Relaxed surfaces of Co2PdNb4Se12 (C2/m)

Miller indices refer to the conventional cell with roughly a = 13.4 Å, b = 3.4 Å, c = 19.4 Å, beta = 108.2°. A slab's termination, or an adsorbate's site, needn't be the most stable one. Unless it was free, the lattice is the bulk crystal's, which may come from another functional.

A (20-1) slab (4 Co, 8 Nb, 2 Pd and 24 Se atoms), relaxed in r2SCAN+rVV10:
38
Lattice="3.4095 0 0 1.7047 18.2539 0 0 0 26.3863" pbc="T T F"
Se 3.409 13.989 7.359
Se 1.705 11.145 7.478
Se 1.705 16.937 7.936
Se 3.409 8.269 8.583
Se 3.409 2.153 8.735
Co 1.705 13.118 8.75
Nb 3.409 15.551 9.332
Se 1.705 5.145 9.409
Nb 3.409 10.873 9.354
Pd 3.409 0.047 9.978
Nb 1.705 7.48 10.402
Se 3.409 13.164 10.439
Nb 1.705 2.794 10.589
Co 3.409 5.244 11.089
Se 1.705 10.073 11.154
Se 1.705 16.173 11.19
Se 3.409 1.432 12.011
Se 3.409 7.259 12.279
Se 1.705 4.425 12.511
Se 1.705 13.983 13.875
Se 3.409 11.148 14.108
Se 3.409 16.975 14.376
Se 1.705 2.234 15.196
Se 1.705 8.334 15.232
Co 3.409 13.164 15.297
Nb 1.705 15.614 15.798
Se 3.409 5.243 15.947
Nb 1.705 10.928 15.984
Pd 1.705 0.106 16.409
Nb 3.409 7.534 17.032
Se 1.705 13.263 16.977
Nb 3.409 2.856 17.055
Co 1.705 5.289 17.636
Se 3.409 16.254 17.652
Se 3.409 10.139 17.804
Se 1.705 1.47 18.45
Se 1.705 7.262 18.908
Se 3.409 4.418 19.027

A (11-4) slab (10 Co, 20 Nb, 5 Pd and 60 Se atoms), relaxed in r2SCAN+rVV10:
95
Lattice="6.7327 0 0 2.6053 21.6522 0 0 0 28.6554" pbc="T T F"
Se 3.033 9.683 6.865
Se 3.259 12.897 7.011
Se 5.141 15.853 7.513
Se 6.174 18.975 7.666
Se 4.331 3.87 8.004
Se 4.638 0.248 8.243
Co 2.375 11.385 8.503
Nb 3.434 14.689 8.782
Nb 2.358 8.615 8.878
Pd 2.519 5.121 9.02
Se 7.4 6.688 9.043
Nb 4.579 17.916 9.146
Nb 3.345 2.033 9.191
Se 7.166 10.142 9.164
Se 7.937 13.315 9.172
Co 5.579 20.603 9.182
Se 2.271 16.767 9.58
Se 0.898 1.966 9.805
Se 3.803 6.848 10.11
Se 3.5 20.057 10.067
Se 3.513 10.403 10.349
Se 4.627 13.897 10.737
Se 5.867 17.105 11.043
Se 6.478 20.281 11.213
Co 1.391 9.746 11.292
Nb 2.359 12.456 11.318
Se 4.008 2.149 11.526
Pd 1.9 3.512 11.5
Nb 1.57 6.775 11.536
Nb 2.016 0.278 11.569
Se 6.585 4.838 11.841
Se 6.353 8.312 11.905
Co 4.68 18.951 11.861
Nb 3.597 16.169 11.962
Se 6.878 11.575 12.068
Se 8.212 14.808 12.366
Se 6.484 0.214 12.806
Se 2.572 18.288 12.862
Se 2.931 5.12 13.018
Se 2.611 8.652 13.033
Se 3.696 12.167 13.483
Se 5.032 15.38 13.841
Se 2.861 0.376 14.026
Co 7.277 7.994 14.048
Nb 1.569 10.757 14.042
Se 5.575 18.605 14
Pd 0.863 1.775 14.328
Nb 0.679 5.004 14.324
Nb 3.653 20.198 14.331
Se 5.599 3.175 14.629
Nb 2.763 14.446 14.613
Co 3.788 17.209 14.608
Se 5.489 6.598 14.655
Se 6.033 9.823 14.814
Se 7.368 13.036 15.172
Se 8.454 16.55 15.622
Se 8.133 20.083 15.637
Se 1.976 3.336 15.849
Se 1.76 6.915 15.794
Se 2.853 10.394 16.289
Se 4.186 13.628 16.587
Nb 7.467 9.034 16.694
Co 6.385 6.251 16.794
Se 4.712 16.891 16.75
Se 4.48 20.364 16.814
Se 4.451 1.401 17.129
Nb 6.444 3.272 17.087
Nb 2.762 18.427 17.119
Pd 6.56 0.038 17.156
Nb 1.973 12.747 17.337
Se 4.586 4.921 17.443
Co 2.941 15.456 17.363
Se 5.198 8.097 17.612
Se 6.438 11.305 17.919
Se 7.552 14.8 18.306
Se 7.261 18.355 18.545
Se 0.832 5.145 18.588
Se 0.829 1.584 18.85
Se 2.061 8.436 19.075
Nb 5.114 1.517 19.464
Co 5.485 4.599 19.473
Nb 6.486 7.287 19.509
Se 3.127 11.887 19.483
Se 3.899 15.061 19.492
Se 3.665 18.515 19.613
Pd 8.545 20.081 19.635
Nb 8.707 16.588 19.778
Nb 7.63 10.514 19.873
Co 1.957 13.818 20.153
Se 3.821 3.302 20.412
Se 6.734 21.333 20.651
Se 4.891 6.228 20.99
Se 5.923 9.35 21.142
Se 7.806 12.305 21.644
Se 8.032 15.52 21.79

A (001) slab (2 Co, 4 Nb, 1 Pd and 12 Se atoms), relaxed in r2SCAN+rVV10:
19
Lattice="3.4095 0 0 -1.7047 6.5133 0 0 0 31.3136" pbc="T T F"
Se 1.705 5.48 7.098
Nb 1.705 0.384 8.309
Se 0 2.27 8.392
Co 0 1.121 10.51
Se 0 5.917 10.553
Se 1.705 2.544 11.285
Nb 1.705 0.639 12.918
Se 1.705 5.295 13.542
Se 0 2.05 14.29
Pd 0 0 15.657
Se 1.705 4.463 17.023
Se 0 1.218 17.771
Nb 0 5.874 18.396
Se 0 3.969 20.028
Se 1.705 0.596 20.761
Co 1.705 5.392 20.803
Se 1.705 4.243 22.921
Nb 0 6.129 23.005
Se 0 1.034 24.215

A (31-5) slab (10 Co, 20 Nb, 5 Pd and 60 Se atoms), relaxed in r2SCAN+rVV10:
95
Lattice="8.2812 0 0 -1.25 20.6439 0 0 0 26.114" pbc="T T F"
Se 6.222 6.508 6.531
Se 7.002 9.626 6.573
Se 0.883 12.167 7.593
Se 3.128 7.689 7.71
Co 5.39 8.478 7.738
Se 2.654 4.26 7.803
Se 4.462 10.644 7.866
Se 2.453 15.018 7.931
Se 5.712 0.672 8.191
Nb 4.666 5.812 8.187
Nb 6.908 11.531 8.238
Pd 4.015 2.378 8.492
Se 6.038 13.87 8.513
Se 3.895 17.744 8.67
Se 0.299 20.285 8.808
Nb 0.284 14.457 8.855
Nb 2.772 19.836 9.041
Co 1.788 16.888 9.091
Se -0.526 16.86 9.256
Se 5.178 3.945 9.909
Se 5.586 7.512 9.903
Se 1.041 6.35 10.038
Co 3.184 7.357 10.051
Se 0.546 2.882 10.217
Se 2.161 9.464 10.261
Nb 4.622 9.839 10.324
Nb 2.626 4.448 10.444
Se 7.204 10.75 10.508
Pd 2.264 1.179 10.65
Se 3.984 12.424 10.907
Nb 0.406 18.657 10.95
Se 0.689 13.652 11.11
Nb 6.364 13.283 11.218
Se 1.891 16.667 11.326
Se 6.181 19.155 11.313
Co -0.259 15.78 11.395
Se 2.653 20.097 11.451
Se 5.609 15.647 11.633
Se 3.486 6.242 12.138
Se 3.029 2.737 12.366
Se 7.247 5.114 12.384
Co 1.111 6.086 12.378
Se 6.628 1.749 12.565
Se 0.116 8.19 12.609
Nb 2.651 8.606 12.65
Nb 0.503 3.167 12.831
Se 5.102 9.517 12.812
Pd 0 0 13.057
Se 1.93 11.127 13.302
Nb 6.528 17.477 13.283
Nb 4.381 12.038 13.464
Se 6.916 12.454 13.505
Se 0.403 18.894 13.549
Co 5.92 14.558 13.736
Se -0.216 15.53 13.73
Se 4.002 17.907 13.748
Se 3.545 14.402 13.976
Se 1.422 4.996 14.481
Se 4.378 0.547 14.663
Co 7.29 4.864 14.719
Se 0.85 1.488 14.801
Se 5.14 3.977 14.788
Nb 0.667 7.361 14.896
Se 6.343 6.992 15.004
Nb 6.626 1.986 15.164
Se 3.047 8.22 15.207
Pd 4.768 19.465 15.464
Se -0.172 9.894 15.606
Nb 4.406 16.195 15.67
Nb 2.409 10.805 15.79
Se 4.87 11.18 15.853
Se 6.485 17.762 15.897
Co 3.847 13.287 16.063
Se 5.99 14.294 16.076
Se 1.445 13.132 16.211
Se 1.853 16.699 16.205
Se 7.557 3.784 16.858
Co 5.243 3.755 17.023
Nb 4.259 0.808 17.073
Se 6.732 0.359 17.306
Nb 6.747 6.187 17.259
Se 3.136 2.9 17.444
Se 0.994 6.773 17.601
Pd 3.016 18.266 17.622
Nb 0.124 9.113 17.876
Nb 2.365 14.832 17.927
Se 1.32 19.972 17.923
Se 4.578 5.626 18.183
Se 2.569 10 18.248
Se 4.377 16.384 18.311
Co 1.641 12.166 18.376
Se 3.903 12.955 18.404
Se 6.148 8.477 18.521
Se 0.03 11.018 19.541
Se 0.809 14.136 19.583

A (31-4) slab (10 Co, 20 Nb, 5 Pd and 60 Se atoms), relaxed in r2SCAN+rVV10 with the first 29 atoms held:
95
Lattice="8.2812 0 0 4.9256 19.5345 0 0 0 26.6394" pbc="T T F"
Se 7.373 19.325 11.021
Nb 4.593 1.265 11.068
Pd 8.996 17.621 11.734
Nb 8.472 14.442 12.4
Se 10.618 15.917 12.447
Se 5.461 3.256 12.557
Nb 4.582 5.626 12.723
Co 3.08 3.185 12.849
Se 2.064 5.3 12.803
Se 7.027 6.527 12.803
Se 5.953 14.935 12.791
Se 0.933 2.201 12.989
Se 10.026 12.55 12.984
Co 7.88 11.565 13.124
Se 3.933 8.223 13.17
Nb 6.378 9.125 13.25
Se 8.896 9.451 13.17
Se 9.933 19.351 13.183
Se 5.499 11.495 13.416
Se 5.268 18.368 13.527
Nb 2.488 0.309 13.573
Pd 6.89 16.664 14.239
Nb 6.367 13.485 14.905
Se 8.512 14.96 14.952
Se 3.355 2.299 15.062
Nb 2.476 4.669 15.229
Se 4.921 5.571 15.308
Se 3.847 13.978 15.296
Se 7.921 11.593 15.489
Se 8.995 5.908 6.568
Se 5.721 18.28 6.899
Se 8.285 2.815 7.026
Se 2.911 8.548 7.296
Se 4.481 11.425 7.375
Se 5.73 14.4 7.615
Se 6.471 7.1 7.749
Se 10.329 16.811 7.69
Nb 4.549 16.51 7.795
Co 7.408 4.935 7.921
Se 5.16 4.136 7.991
Nb 8.942 7.997 8.001
Se 8.03 10.328 8.043
Co 3.717 13.407 8.218
Nb 10.564 10.975 8.293
Se 4.645 0.738 8.434
Se 9.694 13.384 8.402
Nb 6.661 2.289 8.687
Pd 11.173 18.596 9.239
Nb 10.572 15.397 9.914
Se 7.583 4.228 10.176
Nb 6.635 6.573 10.245
Se 4.488 16.933 10.217
Se 4.155 6.255 10.285
Se 8.068 15.895 10.266
Co 5.178 4.132 10.357
Se 9.198 7.474 10.36
Se 3.031 3.135 10.475
Se 3.829 13.483 10.46
Se 6.001 9.198 10.636
Se 2.698 10.427 10.625
Se 7.173 0.796 10.698
Co 9.972 12.55 10.651
Nb 8.388 10.075 10.794
Se 7.567 12.45 10.93
Co 0.995 2.211 15.343
Se 8.193 4.299 15.497
Se 7.132 1.252 15.579
Se 10.067 7.27 15.557
Co 5.777 10.625 15.598
Nb 4.35 8.16 15.712
Se 6.817 8.503 15.705
Se 11.388 17.349 15.746
Se 7.857 18.379 15.698
Se 3.366 10.603 15.829
Nb 5.338 18.889 16.059
Pd 4.979 15.844 16.43
Nb 4.289 12.474 17.344
Se 1.341 1.327 17.534
Se 6.327 14.059 17.589
Co 7.347 1.077 17.83
Nb 8.772 3.98 17.884
Se 2.923 4.513 17.934
Nb 2.132 7.167 17.947
Co 3.711 9.598 17.871
Se 5.823 10.598 18.007
Nb 11.493 17.882 18.136
Se 4.587 7.477 18.265
Se 5.686 17.412 18.315
Se 5.22 0.304 18.445
Se 9.752 9.432 18.46
Se 8.102 6.219 18.657
Pd 4.14 14.976 18.818
Se 11.067 12.962 19.143
Se 7.129 2.84 19.299
Se 10.426 16.188 19.508

A (311) slab (10 Co, 20 Nb, 5 Pd and 60 Se atoms), relaxed in r2SCAN+rVV10:
95
Lattice="8.2812 0 0 2.6788 19.3513 0 0 0 27.5464" pbc="T T F"
Se 8.135 15.709 6.545
Se 7.884 6.892 7.044
Se 7.373 18.832 7.035
Se 6.657 9.791 7.31
Se 2.444 4.627 7.867
Nb 8.018 13.971 8.212
Se 5.726 13.184 8.281
Co 7.61 16.959 8.538
Se 9.212 11.933 8.635
Se 0.734 0.311 8.793
Pd 1.5 2.62 8.789
Nb 8.697 5.52 8.83
Co 7.219 8.169 8.834
Nb 5.929 19.147 8.907
Se 5.321 16.638 8.999
Se 6.651 4.258 9.368
Nb 6.767 10.873 9.449
Se 5.143 7.538 9.456
Se 4.282 10.707 9.896
Se 8.536 15.399 10.098
Se 3.312 1.967 10.238
Se 7.64 18.322 10.511
Nb 6.007 14.613 10.607
Se 3.58 14.017 10.82
Se 7.596 8.995 10.971
Nb 6.698 6.486 11.136
Pd 8.143 3.627 11.246
Se 0.973 5.892 11.229
Co 5.512 17.54 11.228
Co 5.178 9.038 11.251
Nb 1.244 0.71 11.369
Se 7.047 1.44 11.373
Se 3.149 17.581 11.503
Se 6.999 12.519 11.615
Se 3.031 8.417 11.95
Se 4.56 5.273 11.971
Nb 4.488 11.816 12.253
Se 2.025 11.488 12.42
Se 6.573 15.985 12.645
Nb 4.088 15.593 12.826
Se 1.34 2.767 12.996
Se 5.541 19.071 13.018
Se 9.883 14.86 13.356
Se 5.424 9.831 13.529
Nb 4.594 7.32 13.608
Se 7.1 6.673 13.681
Pd 6.034 4.461 13.773
Co 3.052 9.882 13.783
Co 3.415 18.391 13.763
Nb 7.474 1.602 13.938
Se 4.969 2.249 13.865
Se 9.324 18.442 14.018
Se 4.865 13.413 14.191
Se 2.448 6.155 14.55
Se 9.207 9.203 14.528
Nb 2.378 12.68 14.721
Se 8.175 12.288 14.901
Se 4.441 16.785 15.126
Nb 10.259 16.457 15.294
Se 0.757 0.505 15.597
Se 7.508 3.649 15.575
Se 7.748 15.754 15.932
Se 3.317 10.692 16.043
Se 5.022 7.482 16.173
Nb 2.544 8.211 16.178
Se 2.815 3.03 16.317
Pd 3.926 5.295 16.3
Co 9.236 10.733 16.319
Co 9.57 19.236 16.296
Nb 5.37 2.435 16.411
Se 7.151 19.278 16.576
Se 2.886 14.257 16.726
Nb 8.74 13.66 16.939
Se 7.108 9.951 17.036
Se 8.757 6.955 17.309
Se 6.211 12.874 17.449
Se 10.466 17.566 17.65
Se 6.926 1.384 18.09
Nb 7.981 17.4 18.098
Se 5.418 4.664 18.178
Se 9.427 11.636 18.547
Nb 8.819 9.127 18.639
Co 4.85 0.753 18.712
Nb 3.372 3.401 18.716
Pd 2.288 6.302 18.758
Se 3.053 8.61 18.753
Se 5.536 16.34 18.911
Co 7.137 11.314 19.009
Nb 6.73 14.302 19.334
Se 9.022 15.09 19.266
Se 1.343 4.295 19.679
Se 8.091 18.482 20.237
Se 4.185 2.03 20.502
Se 7.375 9.441 20.512
Se 6.613 12.564 21.001

A (31-2) slab (10 Co, 20 Nb, 5 Pd and 60 Se atoms), relaxed in r2SCAN+rVV10 with the first 32 atoms held:
95
Lattice="8.2812 0 0 0.7144 18.3194 0 0 0 28.0542" pbc="T T F"
Se 2.448 0.974 11.581
Nb 4.582 7.052 11.622
Se 2.064 6.76 11.788
Se 3.847 15.789 11.812
Se 5.461 4.727 12.111
Co 3.08 4.739 12.411
Se 7.921 13.548 12.65
Pd 4.784 17.849 12.733
Se 0.933 3.831 12.815
Co 5.774 12.64 13.054
Se 3.394 12.652 13.355
Se 5.007 1.589 13.653
Se 6.79 10.618 13.677
Nb 4.273 10.327 13.843
Nb 2.488 2.17 13.894
Se 6.407 16.405 13.884
Se 1.827 9.438 14.013
Se 4.921 7.706 14.123
Nb 4.261 14.974 14.243
Se 0.342 0.739 14.252
Nb 2.476 6.817 14.293
Se 8.239 6.525 14.459
Se 1.741 15.554 14.484
Se 3.355 4.492 14.782
Co 0.974 4.504 15.082
Se 5.815 13.313 15.322
Pd 2.679 17.614 15.404
Se 7.109 3.596 15.486
Co 3.669 12.404 15.726
Se 1.288 12.416 16.026
Se 2.902 1.354 16.324
Se 4.685 10.383 16.349
Se 1.483 11.203 6.631
Se 7.784 1.598 6.801
Se 0.933 16.639 7.091
Se 4.973 4.23 7.466
Pd 7.311 18.021 7.804
Se 7.234 13.265 8.07
Co 1.079 12.738 8.152
Se 0.912 8.002 8.436
Nb 6.445 2.637 8.497
Se 5.991 9.834 8.521
Nb 8.401 10.289 8.478
Se 4.487 1.072 8.851
Nb 8.331 15.388 8.933
Se 4.352 7.017 9.047
Se 5.852 16.158 9.073
Nb 6.817 7.313 9.279
Se 7.56 4.952 9.406
Co 5.177 4.953 9.74
Se 1.731 13.889 9.994
Se 3.039 4.066 10.146
Co 7.808 12.921 10.374
Pd 6.649 18.099 10.409
Se 5.468 12.881 10.716
Se 0.612 10.847 10.846
Se 7.118 1.884 10.92
Nb 4.597 2.414 11.248
Nb 6.339 10.554 11.205
Se 8.498 16.682 11.203
Se 3.938 9.678 11.304
Se 7.103 7.934 11.587
Nb 6.38 15.232 11.589
Nb 0.395 1.935 16.545
Se 7.943 9.204 16.544
Nb 2.216 10.112 16.492
Se 4.311 16.166 16.541
Se 2.816 7.458 16.833
Se 6.415 0.472 16.95
Nb 0.431 6.608 16.936
Nb 2.159 14.738 16.913
Se 6.112 6.325 17.122
Se 7.91 15.314 17.253
Se 1.252 4.263 17.444
Co 7.153 4.267 17.724
Se 5.003 3.404 18.044
Se 3.706 13.063 18.004
Pd 8.81 17.437 18.138
Co 1.593 12.13 18.372
Se 7.484 12.148 18.746
Nb 8.188 9.785 18.873
Se 0.835 1.174 19.051
Nb 6.67 1.8 19.058
Se 2.385 10.058 19.072
Se 2.235 16.029 19.195
Nb 6.438 6.569 19.515
Se 0.628 7.266 19.576
Nb 8.528 14.474 19.651
Se 5.961 8.999 19.879
Se 7.479 4.198 20.09
Co 5.224 3.839 20.26
Se 4.29 5.851 20.538
Se 1.807 12.903 20.643
Se 5.321 1.661 21.056
Se 7.23 15.586 21.191

A (40-1) slab (8 Co, 16 Nb, 4 Pd and 48 Se atoms), relaxed in r2SCAN+rVV10:
76
Lattice="3.4095 0 0 1.7047 36.9329 0 0 0 31.6555" pbc="T T F"
Se 3.409 10.264 7.712
Se 1.705 13.16 7.939
Se 3.409 16.024 8.93
Co 3.409 12.144 9.206
Nb 1.705 9.846 9.55
Nb 1.705 14.437 10.094
Se 3.409 19.322 10.3
Se 1.705 28.35 10.468
Se 3.409 8.38 10.705
Se 3.409 31.179 10.809
Se 1.705 11.888 10.902
Se 3.409 25.335 11.119
Pd 3.409 17.041 11.17
Se 1.705 22.141 11.458
Se 1.705 33.997 11.868
Se 3.409 14.754 12.023
Co 1.705 30.094 12.041
Nb 1.705 19.638 12.237
Nb 3.409 27.784 12.278
Nb 1.705 24.288 12.804
Nb 3.409 32.397 13.011
Co 3.409 21.964 13.134
Se 3.409 0.345 13.28
Se 3.409 18.059 13.408
Se 3.409 29.867 13.715
Se 1.705 9.338 13.869
Se 1.705 26.727 13.939
Pd 1.705 34.979 14.118
Se 3.409 12.136 14.232
Se 3.409 6.363 14.363
Se 1.705 20.926 14.405
Se 1.705 3.162 14.534
Se 3.409 23.77 14.622
Se 1.705 32.679 14.95
Nb 1.705 0.624 15.222
Se 1.705 14.956 15.287
Co 1.705 11.058 15.458
Nb 3.409 8.735 15.663
Nb 1.705 5.246 15.993
Co 3.409 2.923 16.198
Nb 3.409 13.356 16.434
Se 1.705 35.957 16.369
Se 1.705 18.234 16.705
Se 3.409 27.143 17.033
Se 3.409 10.818 17.121
Se 1.705 7.618 17.292
Se 1.705 29.987 17.25
Se 1.705 1.845 17.424
Pd 1.705 15.935 17.538
Se 1.705 24.186 17.717
Se 3.409 4.642 17.787
Se 3.409 21.047 17.94
Se 3.409 32.855 18.247
Se 1.705 13.635 18.376
Co 3.409 28.949 18.521
Nb 3.409 18.517 18.645
Nb 1.705 26.626 18.851
Nb 3.409 23.13 19.377
Nb 1.705 31.275 19.418
Co 1.705 20.819 19.615
Se 3.409 36.159 19.633
Se 1.705 16.916 19.788
Se 1.705 28.772 20.198
Se 3.409 25.579 20.536
Pd 3.409 33.873 20.486
Se 3.409 2.093 20.754
Se 3.409 19.735 20.846
Se 1.705 5.6 20.95
Se 1.705 22.563 21.187
Se 3.409 31.591 21.356
Nb 1.705 36.476 21.561
Nb 3.409 4.134 22.106
Co 1.705 1.837 22.45
Se 3.409 34.89 22.726
Se 3.409 0.821 23.716
Se 1.705 3.717 23.944

A (11-3) slab (8 Co, 16 Nb, 4 Pd and 48 Se atoms), relaxed in r2SCAN+rVV10 with the first 27 atoms held:
76
Lattice="6.7327 0 0 1.742 20.0705 0 0 0 26.5352" pbc="T T F"
Se 6.717 3.926 11.203
Se 1.047 7.402 11.162
Se 0.29 0.44 11.633
Co 1.233 12.499 11.611
Nb 5.635 6.111 11.892
Nb 6.982 9.84 12.049
Co 4.652 3.452 12.33
Se 5.595 15.511 12.308
Se 5.901 12.025 12.738
Se 3.402 5.37 12.848
Se 4.838 8.549 12.779
Nb 4.787 0.495 12.953
Se 2.875 2.122 13.147
Se 2.011 15.891 13.388
Pd 6.748 17.324 13.47
Se 4.753 18.758 13.552
Se 2.147 12.456 13.793
Nb 6.968 14.083 13.987
Se 1.62 9.209 14.092
Se 5.854 2.553 14.202
Se 6.917 6.029 14.161
Co 7.103 11.126 14.61
Se 7.901 19.138 14.632
Nb 4.772 4.738 14.891
Nb 6.119 8.467 15.048
Co 3.788 2.079 15.329
Se 4.732 14.138 15.307
Se 3.473 18.839 7.338
Se 0.945 9.19 7.403
Se 2.861 12.031 7.545
Se 4.573 1.293 7.644
Se 3.64 15.145 7.596
Se 6.257 3.019 7.738
Pd 8.141 19.841 8.01
Se 0.748 5.619 8.059
Nb 2.365 17.016 8.413
Co 2.098 13.857 8.739
Nb 1.122 11.207 8.99
Nb 6.565 7.594 9.05
Se 6.657 16.867 9.078
Co 5.56 4.731 9.313
Se 4.323 6.708 9.684
Se 6.756 13.383 9.703
Se 5.618 10.006 9.806
Nb 5.56 1.857 9.941
Se 3.697 3.518 10.169
Pd 7.652 18.642 10.524
Se 5.61 20.034 10.607
Se 3.049 17.285 10.726
Se 2.991 13.802 10.792
Se 2.464 10.576 10.968
Nb 7.839 15.458 10.985
Se 4.965 10.641 15.636
Se 3.83 7.187 15.746
Se 2.501 3.968 15.863
Nb 5.664 19.182 15.919
Se 2.037 0.767 16.166
Se 3.767 17.244 16.39
Se 7.86 14.488 16.484
Pd 5.896 15.956 16.483
Se 1.304 11.033 16.789
Nb 6.142 12.626 16.845
Se 5.021 1.219 17.207
Se 7.26 7.884 17.241
Se 6.149 4.493 17.282
Co 6.086 9.899 17.609
Nb 3.83 3.431 17.839
Nb 4.979 6.652 17.821
Se 7.16 17.712 17.787
Co 2.993 0.59 18.223
Nb 4.819 18.117 18.391
Se 5.412 11.836 18.968
Se 3.198 5.667 19.146
Se 5.142 8.654 19.322
Se 2.317 2.476 19.44
Se 3.416 19.479 19.778

A (11-4) slab (10 Co, 20 Nb, 5 Pd and 60 Se atoms), relaxed in r2SCAN+rVV10:
95
Lattice="6.7327 0 0 2.6053 21.6522 0 0 0 28.8177" pbc="T T F"
Se 6.918 4.371 7.01
Se 2.265 10.433 7.52
Se 8.597 16.694 7.56
Se 3.713 13.55 7.744
Se 4.297 20.169 7.813
Se 4.993 16.518 8.513
Se 5.552 7.87 8.842
Co 6.421 5.754 8.852
Nb 3.35 18.243 8.904
Nb 6.523 3.126 9.038
Nb 7.368 9.556 9.024
Co 2.979 15.344 9.057
Pd 2.564 21.301 9.083
Se 4.837 1.199 9.213
Nb 2.001 12.642 9.15
Se 4.525 4.6 9.339
Se 6.346 11.625 9.749
Se 7.663 18.438 9.949
Se 7.651 14.744 10.063
Se 1.226 1.345 10.23
Se 0.976 4.931 10.55
Se 2.016 8.632 10.787
Se 3.268 11.791 11.055
Se 3.904 14.979 11.207
Nb 6.569 7.108 11.292
Co 5.528 4.344 11.422
Se 3.929 18.49 11.396
Nb 2.078 16.666 11.56
Nb 5.729 1.351 11.71
Pd 8.641 19.884 11.661
Co 2.076 13.637 11.851
Nb 7.755 10.899 12.016
Se 6.555 21.156 12.036
Se 3.783 2.91 12.058
Se 4.346 6.263 12.104
Se 5.666 9.448 12.409
Se 6.535 16.591 12.808
Se 6.706 12.999 12.883
Se 6.758 3.296 13.186
Se 2.968 21.436 13.233
Se 1.092 6.826 13.532
Se 2.433 10.052 13.894
Se 2.977 13.304 13.991
Se 2.89 16.737 14.037
Nb 5.712 5.423 14.109
Co 4.692 2.652 14.21
Nb 7.805 14.915 14.334
Pd 7.611 18.102 14.409
Nb 7.417 21.289 14.484
Co 7.926 11.899 14.608
Nb 6.906 9.128 14.708
Se 2.908 1.248 14.827
Se 5.6 19.467 14.78
Se 3.452 4.5 14.924
Se 4.793 7.726 15.286
Se 5.86 11.255 15.631
Se 5.522 14.768 15.585
Se 5.912 1.553 15.934
Se 8.688 19.612 16.01
Se 6.951 5.103 16.409
Se 1.538 8.289 16.714
Nb 4.862 3.652 16.802
Se 2.101 11.642 16.76
Se 1.935 15.048 16.781
Co 3.808 0.915 16.967
Nb 6.888 13.2 17.107
Pd 6.582 16.319 17.157
Nb 6.412 19.538 17.258
Co 7.089 10.207 17.396
Se 4.561 17.714 17.422
Nb 6.049 7.444 17.526
Se 4.586 21.225 17.611
Se 2.616 2.76 17.762
Se 3.869 5.919 18.031
Se 4.909 9.621 18.267
Se 4.659 13.207 18.587
Se 7.571 21.46 18.755
Se 7.559 17.766 18.869
Se 6.271 2.926 19.068
Se 1.36 9.952 19.479
Se 7.781 13.353 19.605
Nb 3.884 1.91 19.667
Pd 5.926 14.903 19.734
Nb 5.249 4.996 19.794
Nb 6.094 11.425 19.78
Co 5.511 20.86 19.761
Nb 5.14 17.96 19.914
Se 7.065 6.682 19.976
Co 6.197 8.797 19.965
Se 3.497 19.686 20.304
Se 4.193 16.034 21.005
Se 2.171 1.002 21.074
Se 3.62 4.118 21.298
Se 6.626 19.51 21.257
Se 5.699 10.18 21.808

A (40-3) slab (8 Co, 16 Nb, 4 Pd and 48 Se atoms), relaxed in r2SCAN+rVV10:
76
Lattice="3.4095 0 0 1.7047 37.2352 0 0 0 27.8701" pbc="T T F"
Se 3.472 27.566 6.612
Se 1.717 14.646 7.452
Se 3.421 17.638 7.535
Se 3.426 21.19 7.718
Se 1.717 24.234 7.751
Se 3.417 11.868 8.027
Nb 1.638 26.634 8.241
Co 3.422 14.017 8.967
Nb 1.717 16.508 9.144
Pd 3.424 19.336 9.305
Nb 1.722 22.15 9.426
Co 3.439 24.61 9.424
Se 1.719 9.202 9.54
Nb 1.721 11.893 9.922
Se 3.395 26.916 10.106
Se 1.7 33.751 10.437
Se 3.407 36.784 10.442
Se 1.712 3.139 10.626
Se 1.718 14.332 10.627
Se 3.415 6.227 10.816
Se 3.422 17.448 10.864
Se 1.729 24.129 10.972
Se 3.429 21.064 11.067
Se 3.404 30.966 11.124
Nb 3.411 8.687 11.454
Se 3.414 11.368 11.821
Co 3.405 33.165 11.971
Nb 1.702 35.672 12.065
Pd 1.707 1.265 12.204
Nb 3.417 4.083 12.346
Co 1.711 6.584 12.459
Se 1.696 28.394 12.851
Nb 1.698 31.091 13.018
Se 1.715 8.751 13.343
Se 1.7 33.549 13.617
Se 3.407 36.626 13.776
Se 3.415 15.828 13.852
Se 1.709 18.85 13.859
Se 1.712 2.974 13.972
Se 3.416 5.997 13.987
Se 1.702 22.434 14.04
Se 3.405 25.512 14.187
Se 1.706 13.077 14.502
Nb 3.404 27.972 14.778
Se 3.403 30.669 14.944
Co 1.71 15.245 15.381
Nb 3.414 17.747 15.488
Pd 1.705 20.566 15.62
Nb 3.406 23.395 15.747
Co 1.701 25.901 15.832
Se 3.418 10.462 16.024
Nb 3.421 13.144 16.391
Se 1.698 28.102 16.672
Se 3.437 0.768 16.757
Se 3.44 34.94 16.837
Se 3.412 4.382 16.972
Se 3.416 15.605 17.024
Se 1.705 7.498 17.214
Se 1.709 18.697 17.205
Se 1.702 22.29 17.374
Se 3.405 25.322 17.369
Se 1.696 32.15 17.684
Nb 1.701 9.936 17.923
Se 1.703 12.628 18.305
Co 1.74 34.45 18.383
Nb 3.436 36.911 18.394
Pd 3.423 2.489 18.525
Nb 1.707 5.318 18.693
Co 3.41 7.81 18.875
Nb 3.347 32.419 19.551
Se 3.415 9.958 19.818
Se 3.435 0.628 20.105
Se 3.428 34.816 20.058
Se 3.411 4.183 20.299
Se 1.706 7.178 20.388
Se 1.773 31.474 21.173
